Relaxed structures from a DFT study of Cu on Ga's site at the As core of the 30° Shockley partial in GaAs (F-43m)

They can include metastable forms and reference structures, such as a clean host or a free molecule. Learned potentials proposed many of the starting structures, and made any amorphous part.

The defect in the dipole's cell (As288CuGa287, net moment 2 μB), relaxed in r2SCAN:
576
Lattice="21.4436 -19.6645 0.9696 20.3312 19.6645 -0.8532 0 0 16.0337" pbc="T T T"
As 12.494 9.408 -0.361
Ga 28.712 10.263 -0.28
As 17.194 6.132 -0.184
As 24.15 6.121 -0.15
Ga 19.515 6.94 -0.15
Ga 26.457 6.939 -0.203
As 19.487 9.394 -0.162
As 26.422 9.387 -0.203
Ga 14.829 10.216 -0.233
Ga 21.805 10.205 -0.155
As 14.855 12.678 -0.205
As 21.912 2.85 -0.072
Ga 17.259 3.68 -0.119
Ga 24.218 3.669 -0.097
As 21.805 12.66 -0.118
Ga 17.187 13.489 -0.131
Ga 24.119 13.47 -0.143
As 24.145 15.927 -0.07
Ga 22.025 0.397 0.045
As 17.253 15.945 -0.045
Ga 19.586 16.777 -0.017
As 12.971 -0.461 0.139
Ga 15.214 0.409 0.05
Ga 26.861 -2.857 0.236
Ga 12.955 -2.932 0.282
Cu 10.717 -6.342 0.425
As 31.643 -3.583 0.395
Ga 31.623 -6.066 0.495
As 10.781 -4.003 0.491
As 8.466 -6.982 0.643
Ga 6.115 -2.913 0.727
Ga 33.999 -2.805 0.861
As 6.145 -0.435 0.862
Ga 3.909 0.439 0.969
As 41.226 -0.423 1.101
Ga 38.937 0.414 1.162
As 4.223 2.882 1.204
As 34.163 -0.362 1.28
Ga 6.586 3.68 1.268
As 6.639 6.14 1.369
Ga 34.488 3.756 1.502
As 34.524 6.199 1.531
Ga 8.983 6.929 1.556
Ga 11.328 10.255 1.617
As 11.424 2.802 1.682
As 32.19 2.999 1.674
As 13.687 6.128 1.721
Ga 29.907 7.006 1.673
As 29.885 9.444 1.693
As 9.589 -0.652 1.767
Ga 13.74 3.669 1.797
As 27.621 6.137 1.792
Ga 16.015 6.944 1.806
As 15.999 9.402 1.785
As 22.956 9.385 1.847
Ga 18.325 10.212 1.84
Ga 25.266 10.2 1.808
As 18.43 2.855 1.91
As 25.382 2.856 1.911
Ga 20.743 3.669 1.921
Ga 27.679 3.681 1.851
As 20.677 6.121 1.863
Ga 22.99 6.934 1.855
As 25.249 12.649 1.851
As 18.339 12.67 1.877
Ga 20.66 13.486 1.897
As 23.218 -0.42 2.048
As 30.043 -0.406 1.954
Ga 25.52 0.403 2.009
As 20.713 15.942 1.98
Ga 23.032 16.77 1.961
As 16.275 -0.417 2.112
Ga 11.763 0.383 2.073
Ga 18.573 0.406 2.068
As 18.731 -16.787 2.207
Ga 21.044 -15.956 2.174
As 21.107 -13.501 2.249
As 21.041 -3.685 2.187
Ga 16.401 -2.872 2.212
Ga 23.355 -2.872 2.19
Ga 16.497 -12.662 2.308
Ga 23.427 -12.685 2.26
As 16.498 -10.213 2.328
As 23.45 -10.228 2.286
Ga 18.806 -9.403 2.286
Ga 25.775 -9.415 2.331
As 18.783 -6.951 2.265
As 25.768 -6.957 2.304
Ga 14.101 -6.161 2.331
Ga 21.097 -6.138 2.252
As 14.11 -3.704 2.299
As 28.052 -3.678 2.284
Ga 30.373 -2.819 2.321
Ga 11.855 -9.382 2.448
As 11.787 -6.938 2.437
Ga 28.093 -6.134 2.377
Ga 9.579 -3.056 2.386
Ga 32.17 0.658 2.377
As 30.45 -10.258 2.483
As 32.793 -6.933 2.535
Ga 7.228 -6.231 2.597
As 7.261 -3.776 2.674
Ga 7.506 0.4 2.746
Ga 35.135 -6.148 2.757
As 35.192 -3.689 2.843
Ga 37.548 -2.888 2.938
As 2.836 -0.428 2.978
Ga 0.553 0.42 3.038
As 37.791 -0.433 3.148
Ga 35.508 0.371 3.245
As 7.799 2.82 3.261
As 35.617 2.861 3.457
Ga 33.372 7.006 3.55
Ga 10.17 3.583 3.609
As 10.164 6.07 3.593
As 12.494 9.406 3.649
Ga 31.084 3.85 3.689
As 31.048 6.266 3.68
Ga 12.492 6.931 3.699
Ga 28.737 10.233 3.72
As 14.925 2.852 3.845
As 28.841 2.863 3.843
As 17.188 6.125 3.826
Ga 26.464 6.95 3.803
As 19.487 9.393 3.846
As 26.431 9.4 3.801
Ga 14.826 10.221 3.777
As 14.846 12.685 3.807
As 21.916 2.852 3.934
Ga 17.25 3.67 3.894
Ga 24.219 3.67 3.91
As 24.158 6.124 3.856
Ga 19.51 6.937 3.86
Ga 21.805 10.208 3.855
As 21.81 12.665 3.892
Ga 17.179 13.49 3.884
Ga 24.124 13.484 3.867
As 24.185 15.944 3.935
Ga 22.059 0.401 4.042
Ga 28.913 0.382 3.98
As 17.236 15.946 3.976
Ga 19.565 16.775 3.997
As 19.765 -0.419 4.063
As 26.627 -0.422 4.057
Ga 15.052 0.406 4.086
As 22.186 -16.783 4.172
Ga 17.579 -15.96 4.228
Ga 24.516 -15.954 4.184
As 17.574 -3.69 4.213
As 24.531 -3.692 4.218
Ga 19.876 -2.871 4.182
As 12.73 -0.441 4.198
As 17.639 -13.502 4.294
As 24.586 -13.499 4.267
Ga 19.95 -12.681 4.261
Ga 26.918 -12.687 4.331
As 19.965 -10.225 4.286
As 26.952 -10.225 4.349
Ga 15.341 -9.405 4.342
Ga 22.281 -9.411 4.286
As 15.309 -6.96 4.321
As 22.264 -6.956 4.266
Ga 17.618 -6.141 4.266
Ga 24.586 -6.145 4.292
Ga 12.934 -2.893 4.293
Ga 26.849 -2.866 4.253
As 13.036 -10.219 4.421
As 29.299 -6.933 4.408
As 31.66 -3.582 4.4
Ga 29.285 -9.407 4.459
Ga 10.678 -6.156 4.473
Ga 31.63 -6.065 4.501
As 10.634 -3.672 4.504
As 8.378 -6.987 4.61
Ga 6.18 -2.913 4.718
As 6.42 -0.444 4.818
Ga 34.041 -2.843 4.854
Ga 4.096 0.412 4.939
Ga 32.255 0.653 4.861
As 41.155 -0.424 5.131
Ga 38.867 0.417 5.204
As 4.251 2.871 5.202
As 34.38 -0.428 5.275
Ga 6.6 3.673 5.261
As 6.648 6.136 5.365
Ga 34.508 3.761 5.478
As 34.531 6.203 5.536
As 32.228 2.978 5.639
Ga 8.988 6.929 5.558
Ga 11.328 10.257 5.625
As 11.384 2.784 5.714
As 13.676 6.113 5.734
Ga 29.903 7.009 5.712
As 29.888 9.444 5.716
Ga 13.721 3.649 5.815
Ga 27.67 3.685 5.83
As 27.617 6.14 5.801
Ga 16.008 6.936 5.814
As 15.996 9.396 5.791
Ga 18.323 10.208 5.847
Ga 25.27 10.196 5.818
As 30.243 -0.35 5.948
As 18.437 2.856 5.916
As 25.375 2.855 5.921
Ga 20.747 3.67 5.928
As 20.68 6.122 5.869
Ga 22.993 6.934 5.86
As 22.959 9.386 5.854
As 25.256 12.646 5.858
As 18.341 12.665 5.883
Ga 20.661 13.486 5.903
Ga 18.591 0.406 6.04
Ga 25.482 0.402 6.048
As 20.72 15.943 5.978
Ga 23.039 16.779 5.954
As 16.3 -0.423 6.059
As 23.192 -0.424 6.075
As 18.716 -16.785 6.219
Ga 21.033 -15.954 6.186
As 21.038 -3.687 6.202
Ga 16.407 -2.876 6.207
Ga 23.35 -2.874 6.203
As 21.102 -13.499 6.258
Ga 16.503 -12.662 6.313
Ga 23.423 -12.677 6.269
As 16.501 -10.214 6.339
As 23.451 -10.221 6.294
Ga 18.809 -9.403 6.295
Ga 25.778 -9.408 6.341
As 18.782 -6.951 6.276
As 25.777 -6.949 6.311
Ga 14.156 -6.165 6.334
Ga 21.096 -6.139 6.262
As 14.116 -3.712 6.281
As 28.076 -3.659 6.288
Ga 30.402 -2.783 6.319
Ga 11.624 0.38 6.271
Ga 11.876 -9.441 6.438
As 11.862 -7.005 6.436
Ga 28.105 -6.121 6.383
As 30.451 -10.258 6.489
As 32.79 -6.931 6.547
Ga 7.229 -6.219 6.64
Ga 9.526 -3.013 6.624
As 7.226 -3.777 6.721
Ga 35.13 -6.145 6.778
As 35.176 -3.685 6.88
As 2.874 -0.418 6.917
Ga 7.353 0.43 6.948
Ga 37.528 -2.875 6.959
Ga 0.585 0.421 6.994
As 37.707 -0.414 7.204
As 9.517 -0.619 7.258
Ga 35.41 0.449 7.335
As 7.759 2.851 7.29
As 35.598 2.909 7.478
Ga 10.148 3.603 7.631
As 10.155 6.083 7.605
Ga 33.372 6.996 7.564
Ga 31.085 3.732 7.676
As 31.07 6.183 7.679
Ga 12.488 6.935 7.708
As 12.494 9.409 7.657
Ga 28.726 10.225 7.736
As 28.814 2.886 7.841
As 17.195 6.133 7.833
Ga 26.458 6.938 7.814
As 26.428 9.389 7.812
Ga 14.829 10.217 7.784
As 14.855 12.678 7.813
Ga 29 0.442 7.913
As 14.947 2.851 7.851
As 21.913 2.851 7.945
Ga 17.259 3.681 7.898
Ga 24.218 3.671 7.92
As 24.152 6.122 7.867
Ga 19.515 6.941 7.867
As 19.488 9.395 7.855
Ga 21.806 10.207 7.863
As 21.807 12.662 7.901
Ga 17.187 13.49 7.888
Ga 24.12 13.475 7.876
As 24.141 15.93 7.948
As 26.7 -0.41 8.033
As 17.254 15.946 7.973
Ga 19.587 16.778 8.001
As 19.723 -0.416 8.081
Ga 15.212 0.411 8.069
Ga 22.024 0.399 8.062
As 22.194 -16.783 8.171
Ga 17.579 -15.955 8.244
Ga 24.523 -15.956 8.181
As 17.561 -3.686 8.225
As 24.541 -3.685 8.224
Ga 19.864 -2.868 8.193
As 12.968 -0.46 8.158
As 17.638 -13.498 8.306
As 24.589 -13.501 8.267
Ga 19.949 -12.68 8.271
Ga 26.923 -12.696 8.333
As 19.968 -10.225 8.295
Ga 22.285 -9.408 8.295
As 15.315 -6.96 8.339
As 22.273 -6.954 8.272
Ga 17.619 -6.14 8.281
Ga 24.593 -6.14 8.298
Ga 12.988 -2.923 8.303
Ga 26.861 -2.857 8.253
As 13.03 -10.223 8.441
As 26.952 -10.231 8.356
Ga 15.337 -9.411 8.354
As 29.294 -6.936 8.417
As 31.643 -3.583 8.412
Ga 29.284 -9.41 8.466
Ga 10.731 -6.308 8.482
Ga 31.623 -6.066 8.512
As 10.757 -3.899 8.496
As 8.393 -7.007 8.623
Ga 6.106 -2.905 8.742
Ga 33.999 -2.804 8.877
As 6.144 -0.429 8.88
Ga 3.906 0.44 8.987
As 41.226 -0.422 9.119
Ga 38.937 0.414 9.179
As 4.221 2.884 9.221
As 34.163 -0.361 9.297
Ga 6.583 3.685 9.285
As 6.638 6.143 9.386
Ga 34.488 3.753 9.522
As 34.527 6.195 9.553
Ga 8.982 6.93 9.573
Ga 11.328 10.256 9.634
As 11.427 2.808 9.699
As 32.19 2.999 9.693
As 13.689 6.131 9.738
Ga 29.91 7.002 9.691
As 29.894 9.438 9.717
As 9.585 -0.627 9.785
Ga 13.742 3.674 9.813
As 27.623 6.137 9.81
Ga 16.017 6.946 9.822
As 16 9.404 9.802
Ga 25.275 10.201 9.827
As 18.432 2.857 9.926
As 25.383 2.856 9.928
Ga 20.745 3.671 9.937
Ga 27.68 3.682 9.868
As 20.68 6.124 9.879
Ga 22.993 6.937 9.872
As 22.963 9.389 9.862
Ga 18.326 10.214 9.856
As 18.342 12.671 9.895
As 25.27 12.652 9.862
Ga 20.664 13.487 9.916
As 30.043 -0.406 9.972
Ga 25.52 0.404 10.026
As 20.715 15.943 9.999
Ga 23.034 16.772 9.982
As 16.276 -0.417 10.129
As 23.22 -0.42 10.064
Ga 11.767 0.393 10.093
Ga 18.573 0.407 10.085
As 18.73 -16.786 10.224
Ga 21.043 -15.956 10.191
As 21.044 -3.685 10.204
Ga 16.407 -2.871 10.231
Ga 23.356 -2.87 10.207
As 21.106 -13.501 10.266
Ga 16.499 -12.666 10.325
Ga 23.427 -12.684 10.277
As 16.504 -10.219 10.345
As 23.449 -10.228 10.303
Ga 18.812 -9.404 10.302
Ga 25.774 -9.415 10.348
As 18.796 -6.952 10.28
As 25.767 -6.958 10.321
Ga 21.105 -6.138 10.267
As 14.117 -3.707 10.322
As 28.052 -3.678 10.301
Ga 30.372 -2.819 10.338
Ga 14.159 -6.163 10.357
Ga 28.092 -6.134 10.394
Ga 9.564 -3.018 10.434
Ga 32.169 0.659 10.396
As 30.449 -10.257 10.5
Ga 11.882 -9.44 10.479
As 11.868 -7.002 10.497
As 32.792 -6.932 10.553
Ga 7.247 -6.207 10.652
As 7.256 -3.761 10.693
Ga 35.134 -6.147 10.774
Ga 7.498 0.408 10.768
As 35.191 -3.688 10.861
Ga 37.547 -2.887 10.955
As 2.836 -0.426 10.997
Ga 0.553 0.42 11.056
As 37.79 -0.433 11.165
Ga 35.507 0.372 11.263
As 7.797 2.824 11.278
As 35.617 2.862 11.477
Ga 10.171 3.584 11.626
As 10.164 6.071 11.611
Ga 33.378 7 11.578
Ga 31.084 3.854 11.709
As 31.05 6.269 11.701
Ga 12.492 6.931 11.716
As 12.494 9.407 11.666
Ga 28.743 10.232 11.746
As 17.189 6.126 11.843
Ga 26.466 6.953 11.82
As 26.436 9.402 11.821
Ga 14.826 10.222 11.793
As 14.846 12.685 11.823
As 14.926 2.853 11.861
As 28.842 2.865 11.86
Ga 17.252 3.671 11.91
Ga 24.22 3.672 11.926
As 24.16 6.126 11.873
Ga 19.512 6.939 11.876
As 19.49 9.395 11.862
Ga 21.809 10.21 11.87
As 21.823 12.667 11.908
Ga 17.179 13.49 11.9
Ga 24.143 13.484 11.886
Ga 28.913 0.384 11.997
As 21.918 2.854 11.951
As 17.236 15.947 11.993
As 24.191 15.943 11.955
Ga 19.566 16.775 12.015
As 19.767 -0.417 12.079
As 26.628 -0.421 12.074
Ga 15.054 0.407 12.103
Ga 22.061 0.403 12.058
As 22.185 -16.782 12.189
Ga 17.578 -15.959 12.246
Ga 24.515 -15.954 12.202
As 17.579 -3.689 12.231
As 24.531 -3.692 12.235
Ga 19.878 -2.869 12.199
As 12.732 -0.44 12.214
As 17.639 -13.501 12.315
As 24.585 -13.498 12.285
Ga 19.949 -12.681 12.279
Ga 26.918 -12.687 12.35
As 19.965 -10.225 12.306
Ga 22.281 -9.41 12.304
As 15.343 -6.962 12.339
As 22.265 -6.955 12.285
Ga 17.638 -6.142 12.284
Ga 24.585 -6.145 12.31
Ga 12.941 -2.893 12.321
Ga 26.849 -2.865 12.269
As 26.951 -10.225 12.367
Ga 15.348 -9.408 12.359
As 29.298 -6.932 12.425
As 31.66 -3.581 12.417
As 13.048 -10.23 12.457
Ga 29.285 -9.406 12.476
Ga 10.711 -6.167 12.514
Ga 31.628 -6.065 12.518
As 10.644 -3.681 12.521
As 8.402 -6.988 12.642
Ga 6.187 -2.915 12.752
As 6.421 -0.446 12.839
Ga 34.04 -2.842 12.871
Ga 32.255 0.654 12.88
Ga 4.096 0.411 12.96
As 41.155 -0.424 13.148
Ga 38.867 0.418 13.221
As 4.252 2.87 13.22
As 34.38 -0.427 13.294
Ga 6.601 3.67 13.281
As 6.649 6.134 13.384
Ga 34.509 3.762 13.501
As 34.533 6.203 13.563
Ga 8.988 6.929 13.575
Ga 11.328 10.257 13.642
As 11.384 2.781 13.73
As 32.228 2.981 13.657
Ga 29.905 7.027 13.73
As 29.895 9.464 13.745
Ga 13.721 3.647 13.83
Ga 27.672 3.69 13.846
As 13.676 6.113 13.75
As 27.62 6.146 13.818
Ga 16.008 6.935 13.83
As 15.996 9.395 13.807
Ga 25.27 10.197 13.837
As 18.438 2.857 13.932
As 25.377 2.858 13.937
Ga 20.749 3.67 13.944
As 20.681 6.123 13.886
Ga 22.994 6.934 13.876
As 22.959 9.386 13.87
Ga 18.324 10.208 13.863
As 25.271 12.644 13.879
As 18.343 12.665 13.897
Ga 20.664 13.485 13.917
As 30.243 -0.348 13.966
As 20.721 15.942 13.995
Ga 23.041 16.776 13.975
As 16.303 -0.422 14.074
As 23.193 -0.422 14.091
Ga 18.593 0.407 14.056
Ga 25.483 0.404 14.064
As 18.717 -16.784 14.237
Ga 21.033 -15.954 14.203
As 21.039 -3.686 14.219
Ga 16.404 -2.877 14.222
Ga 23.351 -2.873 14.22
As 21.102 -13.499 14.276
Ga 16.502 -12.658 14.333
Ga 23.422 -12.676 14.287
As 23.45 -10.22 14.312
Ga 18.808 -9.401 14.315
As 18.784 -6.949 14.301
As 25.776 -6.948 14.33
Ga 14.136 -6.179 14.326
Ga 21.096 -6.14 14.284
As 14.119 -3.716 14.303
As 28.076 -3.658 14.305
Ga 30.401 -2.782 14.337
Ga 11.623 0.375 14.29
As 16.499 -10.21 14.362
Ga 25.777 -9.407 14.359
Ga 28.104 -6.12 14.401
As 30.451 -10.259 14.506
Ga 11.876 -9.38 14.453
As 11.849 -6.947 14.503
As 32.789 -6.931 14.563
Ga 7.264 -6.239 14.703
As 7.242 -3.792 14.746
Ga 9.556 -3.057 14.671
Ga 35.129 -6.145 14.794
As 35.176 -3.685 14.896
As 2.875 -0.42 14.935
Ga 37.527 -2.876 14.976
Ga 0.586 0.42 15.011
Ga 7.363 0.417 14.968
As 37.707 -0.415 15.221
As 9.525 -0.647 15.271
As 7.764 2.843 15.307
Ga 35.411 0.448 15.353
As 35.6 2.907 15.496
Ga 10.15 3.601 15.648
As 10.155 6.082 15.622
Ga 33.367 7.016 15.582
Ga 31.085 3.737 15.693
As 31.068 6.191 15.696
Ga 12.488 6.933 15.725
Ga 29 0.443 15.93
As 14.946 2.851 15.867
As 28.814 2.889 15.857
As 19.722 -0.417 16.097
As 26.7 -0.408 16.05
As 22.195 -16.783 16.188
Ga 24.525 -15.957 16.199
As 17.557 -3.685 16.241
As 24.541 -3.684 16.241
Ga 19.862 -2.869 16.209
Ga 17.579 -15.954 16.262
As 17.638 -13.497 16.325
As 24.589 -13.501 16.284
Ga 19.949 -12.679 16.29
As 19.967 -10.223 16.314
Ga 22.283 -9.408 16.314
As 22.271 -6.953 16.293
Ga 17.602 -6.141 16.3
Ga 24.592 -6.139 16.317
Ga 26.924 -12.697 16.351
As 26.952 -10.232 16.373
Ga 15.326 -9.397 16.373
As 15.292 -6.948 16.355
As 29.295 -6.936 16.434
As 13.015 -10.197 16.458
Ga 29.284 -9.411 16.483
